Relaxed structures from a DFT study of these cases:
- pentakis(dimethylamido)tantalum adsorbed on amorphous SiO2 with 4.1 OH per nm²
- the reaction O-H* + Ta(NMe2)5 → O-Ta(NMe2)4* + HNMe2 (Ta(NMe2)5 = pentakis(dimethylamido)tantalum) on amorphous SiO2 with 4.1 OH per nm²

They can include metastable forms and reference structures, such as a clean host or a free molecule. Learned potentials proposed many of the starting structures, and made any amorphous part.

A slab (C10H42N5O60Si29Ta), relaxed in r2SCAN+rVV10 with the first 34 atoms held:
147
Lattice="12.0481 0 0 -0.1842 12.0409 0 0 0 32.5" pbc="T T F"
H 6.495 8.504 6
H 1.397 2.37 6.221
H 5.891 4.253 6.189
H 11.44 11.547 6.236
O 0.269 11.59 6.618
O 0.771 2.226 6.933
O 8.161 3.645 7.092
H 10.634 4.226 7.212
Si 6.606 3.958 7.436
Si 6.571 8.685 7.449
Si 0.771 0.764 7.654
O 7.192 10.182 7.744
H 2.94 4.14 7.884
Si 9.444 3.98 8.027
O 5.941 2.668 8.148
O 7.549 7.546 8.092
O 5.076 8.57 8.086
O 2.237 0.405 8.21
O 6.488 5.182 8.481
O 9.145 0.083 8.704
O 11.695 0.874 8.784
O 9.067 5.368 8.81
O 3.884 10.753 8.875
O 9.703 2.679 8.951
Si 7.654 6.183 8.968
Si 7.948 10.878 9
Si 3.326 0.06 9.346
Si 10.2 1.178 9.301
Si 4.285 9.267 9.312
O 8.806 9.659 9.647
O 2.968 8.441 9.835
O 6.863 11.426 10.101
O 5.329 9.28 10.562
O 2.308 11.819 10.685
Si 3.019 4.294 9.329
O 3.039 5.89 9.456
O 4.475 1.16 9.662
Si 5.368 2.512 9.668
O 4.382 3.738 9.994
O 1.804 3.596 10.15
O 7.308 6.417 10.533
Si 2.859 7.018 10.567
O 6.538 2.623 10.8
O 10.358 1.098 10.902
Si 9.187 9.458 11.213
O 1.412 6.786 11.252
O 10.68 9.974 11.475
O 11.73 3.273 11.559
O 4.134 7.036 11.585
Si 1.295 3.318 11.665
O 8.991 7.947 11.705
Si 7.111 11.494 11.706
O 9.051 3.177 11.798
Si 10.459 2.355 11.928
Si 4.969 8.402 11.914
O 7.99 0.86 12.004
Si 7.616 2.428 11.998
Si 7.653 7.063 11.969
Si 1.995 0.284 12.132
O 8.169 10.349 12.108
O 1.949 1.919 12.217
O 0.315 11.791 12.341
O 6.41 7.989 12.501
O 1.689 4.582 12.632
Si 1.157 6.132 12.72
O 5.876 11.372 12.75
Si 11.441 10.55 12.772
O 3.996 9.272 12.866
O 7.929 6.017 13.157
O 11.699 6.219 13.277
O 0.286 9.322 13.312
O 2.729 11.617 13.274
O 10.742 1.797 13.414
O 7.105 2.724 13.504
O 1.98 7.163 13.695
O 10.378 11.166 13.855
Si 3.357 10.279 13.959
Si 1.167 8.431 14.346
Si 10.295 0.637 14.438
H 7.938 10.305 14.424
Si 5.94 11.305 14.402
O 8.736 0.883 14.744
H 2.341 2.893 14.74
Si 8.314 6.399 14.712
O 9.706 7.25 14.661
Si 11.181 6.56 14.828
Si 7.414 1.846 14.86
O 2.287 9.473 14.888
O 7.087 10.25 14.876
O 6.232 0.747 15.021
O 4.538 10.732 14.951
H 6.986 8.166 15.158
H 3.646 6.405 15.306
H 0.706 2.804 15.424
O 7.133 7.247 15.421
O 0.144 7.763 15.401
H 1.599 4.329 15.45
C 1.7 3.249 15.554
H 3.998 4.702 15.628
O 8.591 5.054 15.574
H 9.61 4.982 15.729
O 11.121 5.277 15.731
O 11.192 0.796 15.789
H 7.833 3.705 15.975
H 3.225 1.142 16.113
O 7.457 2.799 16.137
C 4.022 5.703 16.056
H 5.06 5.969 16.282
H 11.19 12.02 16.257
H 1.597 0.903 16.758
N 2.308 2.891 16.833
C 2.533 1.458 16.904
H 0.076 4.75 16.969
H 2.72 7.809 17.044
H 5.066 3.429 17.112
N 3.196 5.773 17.262
H 11.858 2.476 17.598
H 10.431 3.508 17.748
C 3.154 7.133 17.789
H 2.96 1.182 17.867
H 5.299 1.866 17.889
N 0.233 4.508 17.982
H 4.162 7.495 18.024
C 5.183 2.941 18.076
C 11.429 3.31 18.148
Ta 2.5 4.251 18.266
H 10.652 5.818 18.251
H 0.195 6.568 18.421
H 6.119 3.301 18.517
C 11.66 5.675 18.646
H 2.541 7.188 18.69
N 4.059 3.218 18.96
H 11.334 3.044 19.201
H 11.621 5.533 19.722
H 4.322 1.452 20.073
H 3.901 5.792 20.102
C 4.239 2.538 20.223
N 2.072 4.732 20.186
H 5.167 2.859 20.717
H 0.386 3.606 20.739
C 3.127 5.51 20.819
H 3.402 2.722 20.894
C 1.147 4.247 21.181
H 2.719 6.434 21.253
H 3.618 4.948 21.625
H 0.636 5.074 21.696
H 1.664 3.665 21.959

A slab (C10H42N5O60Si29Ta), relaxed in r2SCAN+rVV10 with the first 34 atoms held:
147
Lattice="12.0481 0 0 -0.1842 12.0409 0 0 0 32.5" pbc="T T F"
H 6.495 8.504 6
H 1.397 2.37 6.221
H 5.891 4.253 6.189
H 11.44 11.547 6.236
O 0.269 11.59 6.618
O 0.771 2.226 6.933
O 8.161 3.645 7.092
H 10.634 4.226 7.212
Si 6.606 3.958 7.436
Si 6.571 8.685 7.449
Si 0.771 0.764 7.654
O 7.192 10.182 7.744
H 2.94 4.14 7.884
Si 9.444 3.98 8.027
O 5.941 2.668 8.148
O 7.549 7.546 8.092
O 5.076 8.57 8.086
O 2.237 0.405 8.21
O 6.488 5.182 8.481
O 9.145 0.083 8.704
O 11.695 0.874 8.784
O 9.067 5.368 8.81
O 3.884 10.753 8.875
O 9.703 2.679 8.951
Si 7.654 6.183 8.968
Si 7.948 10.878 9
Si 3.326 0.06 9.346
Si 10.2 1.178 9.301
Si 4.285 9.267 9.312
O 8.806 9.659 9.647
O 2.968 8.441 9.835
O 6.863 11.426 10.101
O 5.329 9.28 10.562
O 2.308 11.819 10.685
Si 3.004 4.287 9.325
O 2.998 5.882 9.468
O 4.474 1.161 9.661
Si 5.363 2.516 9.669
O 4.369 3.738 9.992
O 1.78 3.567 10.113
O 7.322 6.42 10.536
Si 2.84 7.022 10.568
O 6.532 2.632 10.802
O 10.353 1.097 10.904
Si 9.196 9.474 11.215
O 1.382 6.82 11.253
O 10.681 10.004 11.495
Si 1.296 3.31 11.639
O 11.727 3.268 11.582
O 4.123 7.027 11.576
O 8.998 7.962 11.717
Si 7.104 11.489 11.706
O 9.043 3.17 11.811
Si 10.451 2.346 11.942
Si 4.958 8.396 11.909
O 7.959 0.862 12.027
Si 7.6 2.434 12.011
Si 7.658 7.078 11.968
Si 2.013 0.286 12.138
O 8.176 10.36 12.105
O 1.96 1.92 12.19
O 0.341 11.784 12.391
O 6.4 7.982 12.497
O 1.723 4.601 12.562
Si 1.177 6.136 12.715
O 5.867 11.323 12.738
O 3.968 9.262 12.843
Si 11.42 10.574 12.812
O 7.956 6.038 13.162
O 2.773 11.637 13.271
O 10.725 1.793 13.43
O 11.734 6.125 13.352
O 0.214 9.311 13.367
O 7.079 2.751 13.511
O 1.973 7.194 13.675
Si 3.369 10.279 13.95
O 10.36 11.213 13.881
H 3.545 3.81 14.075
H 1.013 3.314 14.4
Si 1.174 8.452 14.356
Si 5.948 11.272 14.391
Si 10.254 0.672 14.499
H 8.005 10.395 14.528
H 3.899 2.206 14.728
Si 8.305 6.407 14.72
O 9.753 7.153 14.737
O 8.696 0.941 14.782
Si 7.341 1.856 14.87
Si 11.247 6.56 14.868
O 2.275 9.508 14.874
O 7.119 10.251 14.879
O 4.565 10.668 14.945
O 6.192 0.725 14.97
H 1.511 1.712 14.956
C 3.686 3.249 15.007
H 7.036 8.231 15.165
C 1.343 2.755 15.28
O 7.166 7.304 15.412
O 0.19 7.741 15.434
H 4.568 3.638 15.519
H 4.079 6.023 15.477
O 8.472 5.034 15.583
O 11.216 5.281 15.845
O 10.993 0.815 15.928
N 2.525 3.34 15.868
H 9.396 4.882 15.862
H 11.949 0.739 15.979
H 0.51 2.768 15.984
H 2.387 6.028 15.99
H 7.607 3.687 16.056
O 7.259 2.777 16.17
C 3.41 6.172 16.337
H 2.981 0.977 16.402
H 11.901 5.066 16.571
H 3.52 7.218 16.657
H 5.778 5.337 17.007
H 1.511 11.997 17.097
C 2.509 0.663 17.33
N 3.716 5.271 17.436
Ta 2.405 3.787 17.828
H 3.251 0.083 17.901
C 5.091 5.453 17.855
N 0.587 4.736 18.035
N 2.024 1.797 18.091
H 11.477 2.965 18.133
H 1.383 6.689 18.188
H 10.56 4.468 18.329
H 5.255 6.464 18.254
H 11.665 6.598 18.277
C 11.505 3.964 18.569
H 5.362 4.723 18.615
C 0.55 6.101 18.573
H 0.5 0.757 19.101
C 1.42 1.315 19.323
H 4.067 1.745 19.58
N 3.288 3.692 19.647
H 11.559 3.868 19.661
H 0.593 6.104 19.669
H 2.088 0.636 19.871
H 1.167 2.141 19.988
H 2.867 5.725 20.019
C 4.104 2.635 20.206
H 5.155 2.947 20.29
C 3.388 4.882 20.474
H 4.432 5.186 20.635
H 3.769 2.366 21.218
H 2.946 4.699 21.463

A slab (C10H42N5O60Si29Ta), relaxed in r2SCAN+rVV10 with the first 34 atoms held:
147
Lattice="12.0481 0 0 -0.1842 12.0409 0 0 0 32.5" pbc="T T F"
H 6.495 8.504 6
H 1.397 2.37 6.221
H 5.891 4.253 6.189
H 11.44 11.547 6.236
O 0.269 11.59 6.618
O 0.771 2.226 6.933
O 8.161 3.645 7.092
H 10.634 4.226 7.212
Si 6.606 3.958 7.436
Si 6.571 8.685 7.449
Si 0.771 0.764 7.654
O 7.192 10.182 7.744
H 2.94 4.14 7.884
Si 9.444 3.98 8.027
O 5.941 2.668 8.148
O 7.549 7.546 8.092
O 5.076 8.57 8.086
O 2.237 0.405 8.21
O 6.488 5.182 8.481
O 9.145 0.083 8.704
O 11.695 0.874 8.784
O 9.067 5.368 8.81
O 3.884 10.753 8.875
O 9.703 2.679 8.951
Si 7.654 6.183 8.968
Si 7.948 10.878 9
Si 3.326 0.06 9.346
Si 10.2 1.178 9.301
Si 4.285 9.267 9.312
O 8.806 9.659 9.647
O 2.968 8.441 9.835
O 6.863 11.426 10.101
O 5.329 9.28 10.562
O 2.308 11.819 10.685
Si 3.02 4.296 9.33
O 3.04 5.893 9.449
O 4.475 1.161 9.662
Si 5.37 2.512 9.671
O 4.384 3.74 9.992
O 1.805 3.609 10.16
O 7.327 6.417 10.538
Si 2.852 7.016 10.564
O 6.538 2.623 10.807
O 10.359 1.099 10.903
O 1.399 6.761 11.244
Si 9.201 9.47 11.209
O 10.695 9.993 11.452
O 11.739 3.273 11.579
O 4.127 7.033 11.582
Si 1.308 3.321 11.678
O 9.007 7.959 11.716
Si 7.114 11.491 11.705
O 9.054 3.177 11.793
Si 10.462 2.353 11.933
Si 4.964 8.4 11.911
O 7.977 0.861 12.029
Si 7.617 2.433 12.009
Si 7.664 7.079 11.969
Si 2.015 0.293 12.138
O 8.182 10.356 12.099
O 1.968 1.927 12.219
O 0.334 11.805 12.362
O 6.408 7.986 12.494
O 1.709 4.583 12.651
Si 1.18 6.131 12.73
O 5.878 11.336 12.738
Si 11.43 10.579 12.764
O 3.986 9.27 12.852
O 7.959 6.047 13.173
O 0.251 9.335 13.311
O 2.774 11.638 13.263
O 10.729 1.802 13.423
O 11.735 6.147 13.365
O 7.124 2.754 13.518
O 1.974 7.223 13.65
O 10.334 11.187 13.809
Si 3.384 10.295 13.95
Si 1.185 8.488 14.326
Si 5.963 11.287 14.389
Si 10.292 0.633 14.456
H 8.015 10.391 14.503
Si 8.296 6.442 14.727
O 9.744 7.191 14.742
O 8.747 0.936 14.8
Si 7.394 1.855 14.871
Si 11.243 6.613 14.869
O 2.291 9.52 14.872
O 7.133 10.26 14.87
O 4.578 10.691 14.944
O 6.232 0.738 14.973
H 2.973 5.127 15.067
H 7.038 8.276 15.158
H 0.629 2.963 15.404
O 7.151 7.345 15.401
O 0.182 7.808 15.405
O 8.463 5.083 15.614
H 3.868 6.502 15.713
O 11.216 0.602 15.777
H 2.282 3.354 15.903
H 9.381 4.966 15.926
O 11.204 5.379 15.899
C 3.068 5.784 15.944
H 7.644 3.699 16.048
H 2.137 6.338 16.062
O 7.351 2.773 16.177
H 4.523 3.569 16.171
C 1.328 2.976 16.254
H 11.21 1.359 16.368
H -0.075 4.972 16.42
H 1.473 1.931 16.562
H 5.438 4.958 16.758
H 10.861 3.206 16.95
C 4.598 4.292 16.995
N 3.374 5.049 17.154
N 0.806 3.791 17.354
H 1.464 8.657 17.659
C 11.589 3.199 17.778
H 4.838 3.741 17.905
H 11.396 7.555 17.993
H 11.711 2.159 18.112
H 2.97 7.856 18.123
C 1.938 8.031 18.424
H 11.144 3.751 18.604
Ta 2.031 4.986 18.641
N 1.219 6.777 18.563
H 4.618 6.564 18.714
C 11.851 6.986 18.812
H 11.324 6.034 18.898
H 1.944 8.595 19.367
H 1.299 2.012 19.535
H 5.707 5.416 19.498
C 4.769 5.976 19.616
H 11.692 7.547 19.744
N 3.644 5.085 19.872
N 1.09 4.007 20.147
C 0.947 2.592 20.39
H 4.907 6.663 20.461
H 11.949 2.314 20.587
H 4.897 3.71 20.863
C 3.97 4.277 21.031
H 0.943 5.839 21.178
H 1.526 2.272 21.27
H 3.18 3.567 21.256
C 0.764 4.774 21.338
H 11.754 4.643 21.604
H 4.141 4.904 21.919
H 1.363 4.463 22.206

A slab (C10H42N5O60Si29Ta), relaxed in r2SCAN+rVV10 with the first 34 atoms held:
147
Lattice="12.0481 0 0 -0.1842 12.0409 0 0 0 32.5" pbc="T T F"
H 6.495 8.504 6
H 1.397 2.37 6.221
H 5.891 4.253 6.189
H 11.44 11.547 6.236
O 0.269 11.59 6.618
O 0.771 2.226 6.933
O 8.161 3.645 7.092
H 10.634 4.226 7.212
Si 6.606 3.958 7.436
Si 6.571 8.685 7.449
Si 0.771 0.764 7.654
O 7.192 10.182 7.744
H 2.94 4.14 7.884
Si 9.444 3.98 8.027
O 5.941 2.668 8.148
O 7.549 7.546 8.092
O 5.076 8.57 8.086
O 2.237 0.405 8.21
O 6.488 5.182 8.481
O 9.145 0.083 8.704
O 11.695 0.874 8.784
O 9.067 5.368 8.81
O 3.884 10.753 8.875
O 9.703 2.679 8.951
Si 7.654 6.183 8.968
Si 7.948 10.878 9
Si 3.326 0.06 9.346
Si 10.2 1.178 9.301
Si 4.285 9.267 9.312
O 8.806 9.659 9.647
O 2.968 8.441 9.835
O 6.863 11.426 10.101
O 5.329 9.28 10.562
O 2.308 11.819 10.685
Si 3.018 4.295 9.329
O 3.016 5.892 9.451
O 4.47 1.165 9.661
Si 5.366 2.515 9.668
O 4.387 3.748 9.989
O 1.812 3.593 10.158
O 7.325 6.421 10.536
Si 2.854 7.017 10.567
O 6.536 2.621 10.799
O 10.348 1.094 10.903
Si 9.197 9.478 11.217
O 1.409 6.775 11.27
O 10.677 10.014 11.513
O 11.738 3.271 11.553
O 4.138 7.023 11.571
Si 1.306 3.31 11.673
O 9.005 7.963 11.715
Si 7.104 11.49 11.704
O 9.046 3.179 11.77
Si 10.455 2.362 11.917
Si 4.964 8.395 11.909
Si 7.609 2.441 12.005
Si 7.66 7.083 11.965
Si 2.014 0.282 12.141
O 7.95 0.863 12.055
O 8.179 10.365 12.104
O 1.963 1.916 12.221
O 0.333 11.8 12.388
O 6.41 7.995 12.49
O 1.703 4.573 12.647
Si 1.186 6.123 12.744
O 5.856 11.299 12.714
Si 11.413 10.599 12.826
O 3.969 9.24 12.855
O 7.944 6.049 13.167
O 2.767 11.605 13.256
O 10.723 1.836 13.41
O 11.725 6.133 13.356
O 0.213 9.341 13.386
O 7.119 2.792 13.505
O 1.962 7.199 13.696
O 10.362 11.258 13.899
Si 3.374 10.266 13.955
Si 1.166 8.465 14.368
Si 5.954 11.276 14.364
Si 10.287 0.732 14.506
H 8.032 10.444 14.54
H 4.349 4.941 14.702
Si 8.25 6.45 14.726
O 8.742 1.026 14.849
Si 11.207 6.596 14.846
O 9.714 7.172 14.752
O 6.218 0.739 14.899
Si 7.348 1.89 14.863
O 2.281 9.505 14.89
O 7.139 10.279 14.867
O 4.577 10.675 14.936
H 7.057 8.337 15.145
H 3.436 1.17 15.168
H 3.267 2.928 15.158
H 1.835 1.897 15.351
H 1.936 4.72 15.422
O 7.132 7.398 15.373
O 0.156 7.757 15.425
C 2.903 2.014 15.622
O 8.354 5.09 15.616
C 4.525 5.328 15.722
H 4.401 6.421 15.673
H 12.027 0.623 15.938
O 11.118 0.926 15.878
H 9.256 4.911 15.931
O 11.115 5.317 15.851
H 11.901 4.79 16.032
H 5.561 5.122 15.989
H 7.467 3.716 16.088
O 7.158 2.792 16.166
C 2.264 5.075 16.421
H 2.113 6.165 16.441
N 3.637 4.737 16.694
N 3.088 2.039 17.055
H 2.955 11.954 17.12
H 1.604 4.635 17.175
H 5.41 0.763 17.278
H 1.561 0.642 17.464
C 2.65 0.77 17.606
H 6.085 6.578 17.901
Ta 4.048 3.441 18.218
C 5.736 0.8 18.316
H 6.833 0.886 18.319
H 7.66 4.875 18.274
H 4.419 6.399 18.482
H 2.846 0.715 18.677
H 1.152 2.762 18.733
N 5.604 4.665 18.694
C 5.454 6.114 18.671
H 5.299 11.885 18.799
H 7.17 3.275 18.853
N 5.112 1.909 18.999
C 6.991 4.341 18.965
C 1.339 3.392 19.603
N 2.705 3.886 19.602
H 0.621 4.225 19.587
H 5.757 6.541 19.638
H 7.278 4.65 19.981
C 5.455 1.909 20.408
H 1.133 2.801 20.505
H 6.543 1.921 20.568
C 2.953 4.729 20.759
H 3.976 5.099 20.755
H 2.272 5.591 20.769
H 5.066 1.006 20.902
H 5.037 2.78 20.916
H 2.79 4.171 21.692

A slab (C10H42N5O60Si29Ta), relaxed in r2SCAN+rVV10 with the first 34 atoms held:
147
Lattice="12.0481 0 0 -0.1842 12.0409 0 0 0 32.5" pbc="T T F"
H 6.495 8.504 6
H 1.397 2.37 6.221
H 5.891 4.253 6.189
H 11.44 11.547 6.236
O 0.269 11.59 6.618
O 0.771 2.226 6.933
O 8.161 3.645 7.092
H 10.634 4.226 7.212
Si 6.606 3.958 7.436
Si 6.571 8.685 7.449
Si 0.771 0.764 7.654
O 7.192 10.182 7.744
H 2.94 4.14 7.884
Si 9.444 3.98 8.027
O 5.941 2.668 8.148
O 7.549 7.546 8.092
O 5.076 8.57 8.086
O 2.237 0.405 8.21
O 6.488 5.182 8.481
O 9.145 0.083 8.704
O 11.695 0.874 8.784
O 9.067 5.368 8.81
O 3.884 10.753 8.875
O 9.703 2.679 8.951
Si 7.654 6.183 8.968
Si 7.948 10.878 9
Si 3.326 0.06 9.346
Si 10.2 1.178 9.301
Si 4.285 9.267 9.312
O 8.806 9.659 9.647
O 2.968 8.441 9.835
O 6.863 11.426 10.101
O 5.329 9.28 10.562
O 2.308 11.819 10.685
Si 3.004 4.287 9.325
O 2.996 5.882 9.469
O 4.474 1.161 9.661
Si 5.363 2.516 9.669
O 4.369 3.739 9.992
O 1.78 3.567 10.111
O 7.322 6.42 10.536
Si 2.839 7.022 10.569
O 6.531 2.633 10.802
O 10.352 1.096 10.904
Si 9.195 9.475 11.216
O 1.381 6.821 11.254
O 10.681 10.004 11.496
Si 1.295 3.31 11.637
O 11.726 3.267 11.579
O 4.122 7.027 11.577
O 8.998 7.962 11.717
Si 7.103 11.489 11.707
O 9.043 3.171 11.809
Si 10.45 2.346 11.941
Si 4.958 8.396 11.909
O 7.958 0.863 12.028
Si 7.599 2.434 12.012
Si 7.658 7.078 11.968
Si 2.013 0.287 12.137
O 8.175 10.36 12.105
O 1.96 1.921 12.19
O 0.34 11.785 12.39
O 6.4 7.981 12.497
O 1.722 4.601 12.56
Si 1.176 6.136 12.716
O 5.866 11.324 12.738
O 3.967 9.262 12.843
Si 11.42 10.576 12.813
O 7.956 6.037 13.162
O 2.771 11.638 13.271
O 10.725 1.796 13.429
O 11.734 6.123 13.356
O 0.214 9.314 13.369
O 7.08 2.752 13.511
O 1.972 7.194 13.675
Si 3.369 10.28 13.95
O 10.361 11.216 13.882
H 3.543 3.822 14.06
H 1.013 3.305 14.393
Si 1.173 8.453 14.357
Si 5.947 11.273 14.39
Si 10.255 0.676 14.5
H 8.005 10.395 14.524
H 3.898 2.213 14.699
Si 8.305 6.406 14.72
O 9.753 7.152 14.738
O 8.697 0.943 14.786
Si 7.341 1.857 14.871
Si 11.247 6.56 14.872
O 2.275 9.508 14.875
O 7.119 10.254 14.878
O 4.564 10.669 14.945
O 6.191 0.726 14.97
H 1.51 1.706 14.96
C 3.687 3.255 14.987
H 7.037 8.231 15.166
C 1.346 2.752 15.275
O 7.165 7.303 15.411
O 0.189 7.742 15.434
H 4.571 3.64 15.498
H 4.069 6.027 15.475
O 8.471 5.033 15.584
O 11 0.822 15.925
N 2.53 3.34 15.855
H 9.394 4.882 15.864
O 11.216 5.283 15.851
H 11.956 0.75 15.971
H 0.515 2.773 15.982
H 2.38 6.032 15.999
H 7.603 3.687 16.058
O 7.256 2.778 16.171
C 3.407 6.171 16.34
H 3.02 0.979 16.376
H 11.904 5.061 16.572
H 3.52 7.215 16.666
H 5.779 5.336 16.994
H 1.56 11.979 17.059
C 2.549 0.654 17.3
N 3.718 5.263 17.432
Ta 2.414 3.773 17.817
C 5.095 5.446 17.847
H 3.296 0.079 17.869
N 0.592 4.714 18.033
N 2.049 1.777 18.066
H 11.49 2.937 18.106
H 5.259 6.454 18.25
H 1.379 6.668 18.21
H 10.566 4.432 18.319
H 11.662 6.568 18.297
C 11.512 3.93 18.555
H 5.371 4.711 18.601
C 0.548 6.072 18.588
H 0.528 0.726 19.07
C 1.447 1.286 19.295
H 4.104 1.732 19.542
N 3.303 3.669 19.633
H 11.565 3.82 19.645
H 0.591 6.062 19.684
H 2.118 0.605 19.839
H 1.191 2.107 19.965
H 2.868 5.696 20.021
C 4.129 2.614 20.179
H 5.177 2.937 20.267
C 3.398 4.854 20.467
H 4.441 5.165 20.624
H 3.798 2.329 21.188
H 2.964 4.661 21.458

A slab (C8H35N4O60Si29Ta), relaxed in r2SCAN+rVV10 with the first 34 atoms held:
137
Lattice="12.0481 0 0 -0.1842 12.0409 0 0 0 32.5" pbc="T T F"
H 6.495 8.504 6
H 1.397 2.37 6.221
H 5.891 4.253 6.189
H 11.44 11.547 6.236
O 0.269 11.59 6.618
O 0.771 2.226 6.933
O 8.161 3.645 7.092
H 10.634 4.226 7.212
Si 6.606 3.958 7.436
Si 6.571 8.685 7.449
Si 0.771 0.764 7.654
O 7.192 10.182 7.744
H 2.94 4.14 7.884
Si 9.444 3.98 8.027
O 5.941 2.668 8.148
O 7.549 7.546 8.092
O 5.076 8.57 8.086
O 2.237 0.405 8.21
O 6.488 5.182 8.481
O 9.145 0.083 8.704
O 11.695 0.874 8.784
O 9.067 5.368 8.81
O 3.884 10.753 8.875
O 9.703 2.679 8.951
Si 7.654 6.183 8.968
Si 7.948 10.878 9
Si 3.326 0.06 9.346
Si 10.2 1.178 9.301
Si 4.285 9.267 9.312
O 8.806 9.659 9.647
O 2.968 8.441 9.835
O 6.863 11.426 10.101
O 5.329 9.28 10.562
O 2.308 11.819 10.685
Si 3.012 4.291 9.326
O 3.003 5.887 9.458
O 4.469 1.165 9.66
Si 5.363 2.517 9.669
O 4.38 3.748 9.987
O 1.802 3.573 10.133
O 7.327 6.416 10.539
Si 2.846 7.019 10.567
O 6.521 2.628 10.81
O 10.349 1.098 10.899
Si 9.193 9.481 11.221
O 1.396 6.787 11.265
O 11.727 3.285 11.542
O 10.672 10.004 11.536
Si 1.296 3.303 11.65
O 4.128 7.026 11.574
O 8.999 7.966 11.717
Si 7.103 11.499 11.705
O 9.032 3.194 11.752
Si 10.441 2.375 11.901
Si 4.959 8.397 11.908
O 7.959 0.871 12.034
Si 7.605 2.445 12.006
Si 7.658 7.083 11.969
Si 2.007 0.273 12.143
O 8.169 10.366 12.105
O 1.94 1.908 12.208
O 0.339 11.766 12.392
O 6.402 7.989 12.491
O 1.719 4.568 12.61
Si 1.189 6.11 12.729
O 5.857 11.335 12.725
O 3.968 9.255 12.848
Si 11.409 10.581 12.856
O 7.954 6.062 13.182
O 2.765 11.622 13.275
O 10.695 1.845 13.387
O 11.736 6.089 13.359
O 0.189 9.308 13.424
O 7.128 2.777 13.517
O 1.971 7.176 13.69
O 10.372 11.256 13.924
Si 3.371 10.271 13.956
Si 1.172 8.434 14.378
Si 5.948 11.297 14.376
Si 10.314 0.745 14.512
H 8.027 10.483 14.533
H 0.631 2.6 14.732
Si 8.262 6.472 14.739
O 8.739 0.967 14.815
O 9.746 7.159 14.773
O 6.213 0.75 14.948
Si 7.378 1.871 14.872
Si 11.225 6.543 14.853
O 2.286 9.485 14.885
O 7.139 10.294 14.861
O 4.574 10.677 14.938
H 2.368 2.511 15.09
H 7.071 8.371 15.119
H 1.541 4.03 15.301
C 1.407 2.94 15.417
O 7.157 7.44 15.376
O 0.197 7.68 15.442
O 8.342 5.125 15.651
O 11.226 1.025 15.774
O 11.109 5.254 15.847
H 11.768 4.549 15.864
H 9.252 4.923 15.929
H 7.523 3.72 16.066
O 7.282 2.778 16.183
H 2.756 0.523 16.479
H 10.978 9.58 16.737
N 1.081 2.587 16.78
H 9.069 10.974 16.82
H 2.862 10.989 17.232
C 2.846 0.007 17.437
H 3.06 2.946 17.467
Ta 12.027 1.035 17.577
H 1.962 4.326 17.602
C 2.022 3.231 17.688
H 0.372 9.946 17.699
C 11.331 9.981 17.698
C 9.408 11.363 17.792
H 9.202 0.337 17.897
N 10.857 11.334 17.9
H 3.722 0.412 17.96
H 11.349 3.933 18.14
N 1.639 0.169 18.228
H 10.956 9.304 18.479
H 8.943 10.734 18.564
H 1.811 2.964 18.725
H 9.769 3.672 18.901
N 11.094 2.03 19.008
C 10.845 3.466 18.982
H 1.809 10.508 19.435
C 1.576 11.578 19.527
H 11.203 3.935 19.908
H 2.569 0.001 20.107
H 0.649 11.672 20.093
H 10.623 0.359 20.196
C 10.491 1.439 20.194
H 9.416 1.658 20.232
H 10.945 1.855 21.103
